Relaxed structures: Ag2CdSiS4

In Ag2CdSiS4, one S atom in 16 (site 1 of 3) was replaced by Cl, As or Se. All runs used one cell of 32 atoms, in which the atoms and the lattice relaxed.

Cl substituting for S (site 1 of 3) in Ag2CdSiS4 (Pmn21), 1 in 16, relaxed in r2SCAN:
32
Lattice="0 -7.2385 -6.7212 0 7.0562 -6.5276 7.7446 -0.0912 -6.6244" pbc="T T T"
Ag 5.715 0.987 -16.488
S 5.66 -1.531 -15.874
Ag 5.389 -1.001 -13.468
Ag 2.017 -1.477 -13.217
Cd 3.852 2.374 -13.051
S 5.99 -6.173 -12.505
S 1.755 0.974 -12.408
S 6.013 1.132 -12.359
S 4.01 -2.515 -11.992
S 3.734 4.633 -11.895
Cd 0 -2.846 -9.921
Si 3.886 -2.445 -9.855
Ag 2.03 1.078 -9.864
Ag 5.61 1.169 -9.856
Si 3.859 4.703 -9.758
S 2.084 -1.44 -9.249
S 3.938 -4.431 -9.08
S 5.545 -1.294 -9.139
S 3.807 2.716 -8.984
S 2.199 5.854 -9.042
S 0 2.141 -8.637
Ag 2.356 -0.91 -6.844
Si 0 -5.156 -6.642
Ag 5.728 -1.386 -6.593
Si 0 2.245 -6.504
Cd 3.892 2.465 -6.426
Cl 0 -3.155 -5.923
S 0 4.265 -5.802
S 1.732 1.223 -5.735
Ag 2.135 1.26 -3.231
Cd 0 -2.48 -2.823
S 0 2.105 -2.03

Cl substituting for S (site 1 of 3) in Ag2CdSiS4 (Pmn21), 1 in 16, relaxed in PBEsol:
32
Lattice="0 -7.0669 -6.6271 0 6.9387 -6.4899 7.7149 -0.0641 -6.5585" pbc="T T T"
Ag 5.72 1.047 -16.353
S 5.638 -1.401 -15.682
Ag 5.336 -0.94 -13.315
Ag 2.011 -1.421 -13.095
Cd 3.84 2.341 -12.96
S 5.952 -6.026 -12.345
S 1.763 0.977 -12.277
S 5.983 1.143 -12.22
S 3.976 -2.416 -11.896
S 3.739 4.586 -11.827
Cd 0 -2.709 -9.806
Ag 1.995 1.111 -9.794
Ag 5.647 1.199 -9.761
Si 3.869 -2.359 -9.749
Si 3.846 4.644 -9.681
S 2.077 -1.337 -9.124
S 3.918 -4.363 -9.002
S 5.544 -1.214 -9.033
S 2.171 5.789 -8.964
S 3.797 2.639 -8.933
S 0 2.104 -8.588
Ag 2.379 -0.876 -6.756
Si 0 -5.021 -6.532
Ag 5.704 -1.357 -6.537
Si 0 2.227 -6.447
Cd 3.875 2.405 -6.402
Cl 0 -3.028 -5.787
S 0 4.26 -5.758
S 1.731 1.207 -5.662
Ag 2.068 1.263 -3.202
Cd 0 -2.418 -2.769
S 0 2.089 -2.024

As substituting for S (site 1 of 3) in Ag2CdSiS4 (Pmn21), 1 in 16, spin-polarized, relaxed in r2SCAN:
32
Lattice="0 -7.1189 -6.65 0 7.1043 -6.6347 7.5793 -0.0073 -6.6424" pbc="T T T"
Ag 5.614 1.238 -16.626
S 5.517 -1.238 -15.891
Ag 5.883 -1.142 -13.373
Ag 1.904 -1.313 -13.191
Cd 3.764 2.6 -13.18
S 5.84 -5.955 -12.512
S 1.739 1.157 -12.505
S 5.835 1.253 -12.47
S 3.951 -2.274 -11.988
Ag 1.965 1.246 -9.983
Ag 5.567 1.161 -9.963
Cd 0 -2.672 -9.812
Si 3.823 -2.298 -9.845
Si 3.756 4.813 -9.837
S 2.062 -1.231 -9.249
S 3.787 -4.292 -9.098
S 5.495 -1.222 -9.073
S 3.792 2.82 -9.09
S 2.084 5.89 -9.066
S 0 2.256 -8.629
Ag 1.696 -1.134 -6.731
Si 0 -4.898 -6.575
Ag 5.675 -1.306 -6.548
Si 0 2.309 -6.509
Cd 3.816 2.607 -6.538
S 1.744 1.261 -5.828
As 0 -2.746 -5.726
S 0 4.295 -5.737
S 3.628 -2.267 -5.346
Ag 2.012 1.168 -3.321
Cd 0 -2.586 -3.141
S 0 2.181 -2.064

As substituting for S (site 1 of 3) in Ag2CdSiS4 (Pmn21), 1 in 16, spin-polarized, relaxed in PBEsol:
32
Lattice="0 -6.9813 -6.5931 0 6.9533 -6.5633 7.5531 -0.014 -6.5782" pbc="T T T"
Ag 5.614 1.213 -16.466
S 5.506 -1.207 -15.713
Ag 5.733 -1.147 -13.242
Ag 1.895 -1.309 -13.085
Cd 3.743 2.502 -13.047
S 5.821 -5.866 -12.37
S 1.732 1.101 -12.355
S 5.808 1.194 -12.324
S 3.896 -2.234 -11.893
Ag 5.569 1.149 -9.864
Ag 1.939 1.227 -9.888
Cd 0 -2.612 -9.717
Si 3.808 -2.268 -9.739
Si 3.746 4.699 -9.724
S 2.048 -1.193 -9.135
S 3.776 -4.274 -9.012
S 5.49 -1.193 -8.98
S 3.777 2.693 -8.997
S 2.063 5.775 -8.965
S 0 2.185 -8.571
Ag 1.82 -1.132 -6.663
Si 0 -4.774 -6.504
Ag 5.658 -1.295 -6.507
Cd 3.81 2.516 -6.468
Si 0 2.254 -6.445
As 0 -2.6 -5.726
S 1.745 1.208 -5.746
S 0 4.253 -5.679
S 3.657 -2.22 -5.314
Ag 1.984 1.163 -3.286
Cd 0 -2.532 -3.163
S 0 2.115 -2.06

Se substituting for S (site 1 of 3) in Ag2CdSiS4 (Pmn21), 1 in 16, relaxed in r2SCAN:
32
Lattice="0 -7.0956 -6.6505 0 7.0521 -6.6045 7.6597 -0.0217 -6.6275" pbc="T T T"
Ag 5.671 1.18 -16.56
S 5.571 -1.278 -15.804
Ag 1.843 -1.28 -13.251
Ag 5.679 -1.177 -13.299
Cd 3.814 2.521 -13.116
S 5.926 -5.926 -12.475
S 1.734 1.147 -12.452
S 5.92 1.199 -12.433
S 3.818 -2.32 -11.962
S 3.842 4.754 -11.939
Ag 1.988 1.202 -9.933
Ag 5.639 1.18 -9.924
Cd 0 -2.632 -9.817
Si 3.827 -2.327 -9.833
Si 3.833 4.747 -9.81
S 2.089 -1.256 -9.177
S 3.834 -4.315 -9.066
S 5.545 -1.251 -9.134
S 2.115 5.823 -9.111
S 3.825 2.759 -9.043
S 0 -4.895 -8.685
S 0 2.222 -8.627
Ag 1.98 -1.155 -6.672
Si 0 -4.857 -6.555
Ag 5.817 -1.258 -6.623
Si 0 2.271 -6.497
Cd 3.846 2.543 -6.489
Se 0 -2.724 -5.789
S 1.739 1.22 -5.805
S 0 4.258 -5.732
Ag 2.02 1.202 -3.296
Cd 0 -2.568 -3.147

Se substituting for S (site 1 of 3) in Ag2CdSiS4 (Pmn21), 1 in 16, relaxed in PBEsol:
32
Lattice="0 -6.9558 -6.5751 0 6.9228 -6.5399 7.6266 -0.0165 -6.5575" pbc="T T T"
Ag 5.663 1.185 -16.394
S 5.553 -1.218 -15.618
Ag 5.644 -1.162 -13.161
Ag 1.849 -1.263 -13.112
Cd 3.796 2.466 -12.985
S 5.891 -5.826 -12.322
S 1.735 1.113 -12.304
S 5.884 1.165 -12.285
S 3.801 -2.249 -11.861
S 3.826 4.69 -11.843
Ag 1.964 1.201 -9.837
Ag 5.638 1.181 -9.824
Cd 0 -2.555 -9.711
Si 3.813 -2.277 -9.725
Si 3.814 4.662 -9.707
S 2.074 -1.201 -9.061
S 3.819 -4.278 -8.976
S 5.531 -1.197 -9.016
S 3.808 2.661 -8.959
S 2.095 5.742 -8.999
S 0 2.161 -8.564
Ag 5.778 -1.246 -6.554
Ag 1.983 -1.145 -6.604
Si 0 -4.757 -6.476
Si 0 2.232 -6.427
Cd 3.831 2.482 -6.428
Se 0 -2.616 -5.722
S 1.742 1.181 -5.728
S 0 4.232 -5.677
Ag 1.988 1.198 -3.266
Cd 0 -2.505 -3.102
S 0 2.146 -2.039
